Relaxed structures from a DFT study of these cases:
- the reaction La* + DME(g) → La(DME)* (DME = 1,2-dimethoxyethane) at a top La atom (originally bonded to 9 F) on LaF3(0001)
- the reaction La(DME)* + 3 F* → La vacancy + LaF3(DME)(g) (DME = 1,2-dimethoxyethane) at a top La atom (originally bonded to 9 F) on LaF3(0001)
- the reaction La* + 3 F* → La vacancy + LaF3(g) at a top La atom (originally bonded to 9 F) on LaF3(0001)
- the reaction La* + 3 F* + DME(g) → La vacancy + LaF3(DME)(g) (DME = 1,2-dimethoxyethane) at a top La atom (originally bonded to 9 F) on LaF3(0001)
- the etch reaction LaF3(s) + DME(g) → LaF3(DME)(g) (DME = 1,2-dimethoxyethane) of bulk LaF3 (P-3c1)
- a top La atom (originally bonded to 9 F) carrying 1 DME (DME = 1,2-dimethoxyethane) on LaF3(0001)

They can include metastable forms and reference structures, such as a clean host or a free molecule. Learned potentials proposed many of the starting structures, and made any amorphous part.

A slab (C4F81H10La27O2), relaxed in r2SCAN+rVV10 with the first 24 atoms held:
124
Lattice="12.3864 0 0 6.1932 10.727 0 0 0 30" pbc="T T F"
F 9.851 0.834 6.003
F 6.738 0.966 6.004
F 1.99 1.778 6.003
F 3.66 4.408 6.004
F 12.938 4.535 6
F 8.18 5.353 6.004
F 9.845 7.982 6
F 6.738 8.114 6.003
F 14.376 8.937 6
F 10.323 3.577 6.57
F 16.513 7.152 6.57
F 10.322 10.725 6.57
F 0 0 7.025
F 6.193 3.575 7.03
F 12.386 7.151 7.018
La 8.314 2.275 7.205
La 4.007 2.389 7.205
La 12.455 2.486 7.204
La 14.505 5.848 7.205
La 10.198 5.968 7.205
La 6.259 6.062 7.205
La 8.312 9.424 7.204
La 16.392 9.543 7.204
La 12.455 9.638 7.205
F 8.259 0.001 8.013
F 2.065 3.576 8.008
F 8.257 7.152 8.009
F 2.276 0.897 8.414
F 5.831 1.155 8.416
F 10.47 1.52 8.411
F 8.47 4.475 8.409
F 12.03 4.735 8.416
F 4.275 5.099 8.428
F 14.661 8.048 8.414
F 5.835 8.307 8.407
F 10.468 8.669 8.41
F 8.109 2.142 9.602
F 12.678 2.379 9.606
F 3.977 2.636 9.613
F 14.301 5.71 9.616
F 6.489 5.966 9.602
F 10.177 6.211 9.603
F 8.109 9.288 9.607
F 12.671 9.523 9.606
F 16.385 9.781 9.604
F 4.129 0.002 10.372
F 10.322 3.575 10.376
F 4.124 7.143 10.381
La 2.112 1.211 10.846
La 6.182 1.153 10.841
La 10.28 1.215 10.826
La 12.383 4.725 10.849
La 8.297 4.787 10.825
La 6.184 8.296 10.825
La 14.49 8.349 10.846
La 10.28 8.371 10.835
F 0.002 0 10.901
F 6.187 3.584 10.88
La 4.074 4.788 10.867
F 12.381 7.151 10.896
F 14.441 3.571 11.319
F 8.254 7.151 11.29
F 14.449 10.723 11.277
F 4.235 2.126 12.073
F 12.098 2.431 12.052
F 8.417 2.603 12.051
F 10.421 5.697 12.051
F 5.9 6.003 12.054
F 14.621 6.177 12.084
F 16.62 9.268 12.058
F 12.088 9.582 12.06
F 8.455 9.755 12.064
F 10.173 0.906 13.255
F 6.531 1.185 13.262
F 1.873 1.432 13.272
F 3.983 4.489 13.326
F 12.679 4.796 13.293
F 8.087 5.054 13.251
F 10.179 8.052 13.273
F 6.532 8.352 13.251
F 14.27 8.639 13.266
F 10.296 3.565 13.635
F 4.127 0.004 13.702
F 16.506 7.166 13.673
La 8.365 2.394 14.448
La 12.28 2.466 14.438
La 10.274 5.828 14.445
La 6.131 6.075 14.441
La 4.077 2.263 14.532
La 14.586 5.964 14.549
La 16.472 9.425 14.458
La 8.374 9.555 14.467
La 12.312 9.624 14.456
F 12.373 0.001 14.711
F 6.195 3.578 14.705
F 12.383 7.144 14.741
F 14.419 3.544 14.999
F 8.266 0.003 15.057
F 8.271 7.15 15.066
F 2.5 0.813 15.714
F 5.713 0.923 15.693
F 10.361 1.783 15.677
F 8.717 4.409 15.674
F 11.747 4.47 15.695
F 4.269 5.512 15.731
F 14.938 8.045 15.701
F 5.682 8.131 15.673
F 10.389 8.946 15.7
O 4.045 3.066 17.041
H 12.748 6.886 16.991
H 6.058 2.841 17.125
O 14.156 5.425 17.171
H 2.05 2.909 17.338
C 5.276 3.315 17.711
C 2.905 3.351 17.847
H 5.471 4.388 17.787
C 13.385 6.468 17.767
C 15.022 4.819 18.135
H 3.564 5.395 18.202
H 14.035 7.255 18.161
H 12.759 6.057 18.564
H 5.254 2.867 18.71
H 3.042 2.834 18.805
H 14.517 4.869 19.106

A slab (C4F81H10La27O2), relaxed in r2SCAN+rVV10 with the first 24 atoms held:
124
Lattice="12.3864 0 0 6.1932 10.727 0 0 0 30" pbc="T T F"
F 9.851 0.834 6.003
F 6.738 0.966 6.004
F 1.99 1.778 6.003
F 3.66 4.408 6.004
F 12.938 4.535 6
F 8.18 5.353 6.004
F 9.845 7.982 6
F 6.738 8.114 6.003
F 14.376 8.937 6
F 10.323 3.577 6.57
F 16.513 7.152 6.57
F 10.322 10.725 6.57
F 0 0 7.025
F 6.193 3.575 7.03
F 12.386 7.151 7.018
La 8.314 2.275 7.205
La 4.007 2.389 7.205
La 12.455 2.486 7.204
La 14.505 5.848 7.205
La 10.198 5.968 7.205
La 6.259 6.062 7.205
La 8.312 9.424 7.204
La 16.392 9.543 7.204
La 12.455 9.638 7.205
F 8.259 0.001 8.026
F 2.066 3.576 8.024
F 8.257 7.152 8.024
F 2.292 0.908 8.408
F 5.833 1.138 8.417
F 10.452 1.526 8.405
F 8.485 4.485 8.407
F 12.033 4.718 8.411
F 4.258 5.103 8.424
F 14.674 8.06 8.413
F 5.837 8.292 8.403
F 10.453 8.676 8.409
F 8.076 2.173 9.6
F 12.66 2.327 9.596
F 4.024 2.641 9.618
F 14.266 5.751 9.615
F 6.475 5.921 9.596
F 10.229 6.22 9.601
F 8.076 9.329 9.605
F 12.657 9.476 9.609
F 16.431 9.792 9.602
F 4.131 0.001 10.347
F 10.319 3.578 10.349
F 16.509 7.146 10.355
La 2.114 1.198 10.84
La 10.287 1.222 10.816
La 12.368 4.739 10.844
La 8.296 4.779 10.826
La 6.173 8.306 10.821
La 10.295 8.377 10.839
La 6.168 1.161 10.852
La 4.082 4.795 10.868
La 14.49 8.338 10.85
F 0 0.001 11.01
F 6.186 3.584 10.998
F 12.382 7.157 11.015
F 14.434 3.571 11.288
F 8.253 7.155 11.266
F 14.446 10.723 11.263
F 12.101 2.499 12.03
F 8.468 2.56 12.042
F 10.355 5.685 12.045
F 5.913 6.074 12.036
F 4.163 2.097 12.086
F 14.672 6.137 12.085
F 16.559 9.247 12.052
F 8.516 9.708 12.057
F 12.091 9.657 12.064
F 10.291 0.906 13.251
F 1.777 1.293 13.252
F 6.47 1.291 13.281
F 4.123 4.484 13.302
F 12.614 4.925 13.276
F 8.036 4.955 13.252
F 10.312 8.058 13.283
F 6.478 8.448 13.25
F 14.206 8.543 13.277
F 10.304 3.568 13.625
F 4.12 0.028 13.718
F 16.494 7.17 13.671
La 8.364 2.429 14.439
La 12.254 2.412 14.403
La 10.329 5.825 14.449
La 6.122 6.068 14.424
La 16.488 9.418 14.453
La 8.357 9.599 14.461
La 12.278 9.6 14.466
La 4.121 2.282 14.553
La 14.566 5.989 14.551
F 6.22 3.582 14.846
F 14.43 3.551 14.781
F 8.258 0.006 14.948
F 12.384 7.149 14.913
F 8.284 7.159 14.948
F 18.551 10.717 14.863
F 2.501 0.891 15.709
F 5.692 0.881 15.722
F 10.322 1.787 15.673
F 8.785 4.437 15.677
F 11.812 4.399 15.67
F 4.264 5.498 15.685
F 5.678 8.095 15.674
F 14.963 8.065 15.717
F 10.322 8.991 15.709
H 13.663 3.326 16.842
H 6.041 3.049 17.056
O 4.011 3.098 17.191
O 14.34 5.188 17.166
C 14.121 3.871 17.658
H 14.928 7.051 17.714
C 5.283 2.994 17.83
C 14.976 6.042 18.116
C 2.964 3.143 18.157
H 3.639 5.766 18.243
H 5.376 2.044 18.363
H 2.661 2.124 18.431
H 5.417 3.829 18.526
H 13.402 3.905 18.489
H 3.351 3.632 19.059
H 14.45 5.992 19.076

A slab (C4F81H10La27O2), relaxed in r2SCAN+rVV10 with the first 24 atoms held:
124
Lattice="12.3864 0 0 6.1932 10.727 0 0 0 30" pbc="T T F"
F 9.851 0.834 6.003
F 6.738 0.966 6.004
F 1.99 1.778 6.003
F 3.66 4.408 6.004
F 12.938 4.535 6
F 8.18 5.353 6.004
F 9.845 7.982 6
F 6.738 8.114 6.003
F 14.376 8.937 6
F 10.323 3.577 6.57
F 16.513 7.152 6.57
F 10.322 10.725 6.57
F 0 0 7.025
F 6.193 3.575 7.03
F 12.386 7.151 7.018
La 8.314 2.275 7.205
La 4.007 2.389 7.205
La 12.455 2.486 7.204
La 14.505 5.848 7.205
La 10.198 5.968 7.205
La 6.259 6.062 7.205
La 8.312 9.424 7.204
La 16.392 9.543 7.204
La 12.455 9.638 7.205
F 2.063 3.573 8.014
F 8.257 7.152 8.009
F 14.454 10.725 8.013
F 2.276 0.898 8.419
F 5.835 1.156 8.407
F 10.47 1.521 8.408
F 8.464 4.48 8.417
F 12.027 4.728 8.409
F 4.279 5.093 8.414
F 14.664 8.057 8.41
F 5.834 8.306 8.414
F 10.467 8.67 8.412
F 8.12 2.134 9.602
F 12.661 2.362 9.61
F 3.988 2.627 9.614
F 14.296 5.72 9.594
F 6.481 5.973 9.613
F 10.182 6.214 9.602
F 8.102 9.289 9.616
F 12.669 9.528 9.602
F 16.4 9.788 9.61
F 4.131 0.002 10.365
F 10.318 3.587 10.374
F 4.126 7.147 10.373
La 6.184 1.154 10.836
La 10.293 1.229 10.828
F 6.201 3.579 10.848
La 12.378 4.729 10.826
La 4.098 4.787 10.846
La 8.292 4.802 10.844
La 6.181 8.289 10.846
La 10.285 8.373 10.836
La 14.494 8.368 10.827
La 2.122 1.221 10.855
F 12.386 7.157 10.883
F 6.202 10.725 10.951
F 14.437 3.581 11.27
F 8.258 7.168 11.301
F 14.464 10.725 11.265
F 10.424 5.722 12.048
F 14.616 6.196 12.037
F 4.264 2.118 12.094
F 12.099 2.449 12.065
F 8.435 2.631 12.058
F 5.908 5.977 12.084
F 16.607 9.239 12.071
F 12.089 9.574 12.054
F 8.488 9.777 12.075
F 6.631 1.114 13.212
F 3.85 4.439 13.22
F 10.169 0.889 13.259
F 1.878 1.479 13.288
F 12.659 4.829 13.27
F 8.111 5.115 13.273
F 10.208 8.094 13.308
F 6.539 8.37 13.282
F 14.263 8.575 13.281
F 10.303 3.558 13.65
F 4.143 0.087 13.738
F 4.165 7.132 13.692
La 8.37 2.351 14.45
La 10.285 5.827 14.442
La 14.546 6.005 14.42
La 12.305 9.651 14.448
La 12.282 2.47 14.466
La 6.162 6.06 14.545
La 16.496 9.4 14.468
La 8.396 9.596 14.46
La 4.046 2.368 14.59
F 6.202 3.586 14.587
F 12.382 0.002 14.727
F 12.366 7.167 14.785
F 14.355 3.608 15.068
F 8.314 7.189 15.09
F 14.488 10.673 15.074
F 5.824 1.025 15.618
F 4.124 5.244 15.567
F 2.499 0.859 15.724
F 10.362 1.769 15.689
F 8.743 4.377 15.67
F 11.772 4.491 15.7
F 15.002 7.953 15.706
F 5.682 8.123 15.725
F 10.383 9.081 15.747
H 6.593 3.422 16.984
O 6.455 5.477 17.165
O 4.242 2.786 17.285
H 3.999 0.769 17.469
H 7.421 7.237 17.453
H 4.202 4.792 17.618
C 6.244 4.165 17.707
H 8.418 5.791 17.779
C 7.426 6.238 17.883
C 4.428 1.586 18.041
C 4.753 3.93 17.977
H 5.492 1.391 18.207
H 6.847 4.065 18.613
H 7.148 6.297 18.939
H 3.911 1.681 19.001
H 4.559 3.794 19.046

A slab (C4F81H10La27O2), relaxed in r2SCAN+rVV10 with the first 24 atoms held:
124
Lattice="12.3864 0 0 6.1932 10.727 0 0 0 30" pbc="T T F"
F 9.851 0.834 6.003
F 6.738 0.966 6.004
F 1.99 1.778 6.003
F 3.66 4.408 6.004
F 12.938 4.535 6
F 8.18 5.353 6.004
F 9.845 7.982 6
F 6.738 8.114 6.003
F 14.376 8.937 6
F 10.323 3.577 6.57
F 16.513 7.152 6.57
F 10.322 10.725 6.57
F 0 0 7.025
F 6.193 3.575 7.03
F 12.386 7.151 7.018
La 8.314 2.275 7.205
La 4.007 2.389 7.205
La 12.455 2.486 7.204
La 14.505 5.848 7.205
La 10.198 5.968 7.205
La 6.259 6.062 7.205
La 8.312 9.424 7.204
La 16.392 9.543 7.204
La 12.455 9.638 7.205
F 2.061 3.57 8.009
F 8.255 7.157 8.004
F 14.457 10.725 8.007
F 2.274 0.892 8.42
F 5.841 1.17 8.405
F 10.474 1.521 8.409
F 8.45 4.476 8.414
F 12.025 4.731 8.414
F 4.289 5.081 8.407
F 14.661 8.055 8.415
F 5.832 8.311 8.416
F 10.471 8.672 8.419
F 8.153 2.12 9.607
F 12.651 2.357 9.614
F 3.965 2.604 9.618
F 14.326 5.695 9.586
F 6.478 6.004 9.616
F 10.143 6.202 9.595
F 8.106 9.297 9.625
F 12.678 9.569 9.597
F 16.402 9.783 9.617
F 4.143 -0.001 10.404
F 10.314 3.597 10.408
F 16.504 7.139 10.4
F 6.201 3.58 10.719
F 12.385 7.156 10.737
La 6.204 1.159 10.828
La 10.295 1.234 10.832
La 12.39 4.733 10.823
La 4.096 4.772 10.832
La 8.279 4.811 10.839
La 10.283 8.361 10.838
La 14.483 8.375 10.827
La 2.122 1.213 10.857
La 6.176 8.287 10.851
F 6.201 10.721 10.954
F 14.426 3.566 11.237
F 8.254 7.181 11.288
F 14.482 10.721 11.252
F 10.482 5.781 12.04
F 14.534 6.215 12.029
F 4.332 2.15 12.115
F 12.088 2.436 12.077
F 8.374 2.662 12.078
F 5.901 5.914 12.098
F 16.623 9.222 12.086
F 12.119 9.491 12.053
F 8.487 9.793 12.096
F 6.718 0.991 13.173
F 3.676 4.409 13.161
F 8.166 5.269 13.228
F 10.134 0.877 13.27
F 1.901 1.525 13.291
F 12.649 4.793 13.29
F 10.193 8.119 13.335
F 6.569 8.337 13.3
F 14.3 8.57 13.312
F 10.261 3.555 13.659
F 4.191 7.08 13.707
F 4.17 0.126 13.754
F 6.209 3.59 14.314
La 10.281 5.83 14.427
La 14.548 5.981 14.407
La 12.319 9.657 14.443
La 8.328 2.3 14.479
La 12.261 2.474 14.47
La 16.504 9.363 14.475
La 8.42 9.621 14.477
La 4.053 2.441 14.593
La 6.23 6.049 14.569
F 0.001 0 14.717
F 12.372 7.166 14.762
F 14.319 3.613 15.138
F 14.506 10.616 15.14
F 8.351 7.226 15.167
F 5.928 1.145 15.549
F 4.181 5.066 15.47
F 8.6 4.413 15.591
F 2.517 0.901 15.728
F 10.349 1.779 15.705
F 11.711 4.486 15.718
F 15.053 7.866 15.738
F 5.667 8.102 15.741
F 10.421 9.15 15.774
O 6.283 5.444 17.192
H 8.227 6.043 17.249
H 4.046 0.85 17.312
O 4.576 2.823 17.489
H 4.267 5.405 17.501
C 4.517 1.503 18.038
C 5.169 5.139 18.043
C 7.435 5.812 17.951
H 5.524 1.139 18.26
C 5.12 3.696 18.476
H 7.759 4.988 18.592
H 7.209 6.692 18.562
H 6.124 3.344 18.753
H 5.241 5.765 18.94
H 3.919 1.513 18.957
H 4.49 3.634 19.375

A molecule (C4F3H10LaO2), relaxed in r2SCAN+rVV10:
20
C4F3H10LaO2
La -1.63 0.293 1.373
F -0.082 -0.159 2.802
F -2.219 2.358 1.361
F -3.158 -1.177 0.948
O 0.486 1.266 0.094
C 1.062 2.285 0.921
C 1.392 0.199 -0.171
C 0.71 -0.74 -1.128
O -0.524 -1.14 -0.54
C -1.22 -2.125 -1.309
H 1.413 1.851 1.862
H 0.269 3.005 1.114
H 1.889 2.765 0.393
H 2.312 0.586 -0.624
H 1.64 -0.309 0.77
H 1.344 -1.616 -1.306
H 0.511 -0.245 -2.086
H -2.16 -2.308 -0.793
H -1.409 -1.75 -2.319
H -0.625 -3.041 -1.364

A molecule (C4F3H10LaO2), relaxed in r2SCAN+rVV10:
20
C4F3H10LaO2
La 2.193 -0.286 0.749
F 2.682 1.321 2.071
F 3.153 -0.372 -1.179
F 2.012 -2.221 1.693
O -0.45 -0.653 0.945
C -1.027 -1.869 1.433
C -1.368 0.139 0.201
C -0.665 1.434 -0.132
O 0.586 1.182 -0.767
C 0.512 1 -2.185
H -1.446 -2.445 0.602
H -0.219 -2.426 1.9
H -1.815 -1.641 2.155
H -2.264 0.345 0.798
H -1.675 -0.407 -0.7
H -1.297 2.068 -0.762
H -0.431 1.976 0.787
H 0.205 1.935 -2.658
H 1.511 0.714 -2.504
H -0.196 0.207 -2.445
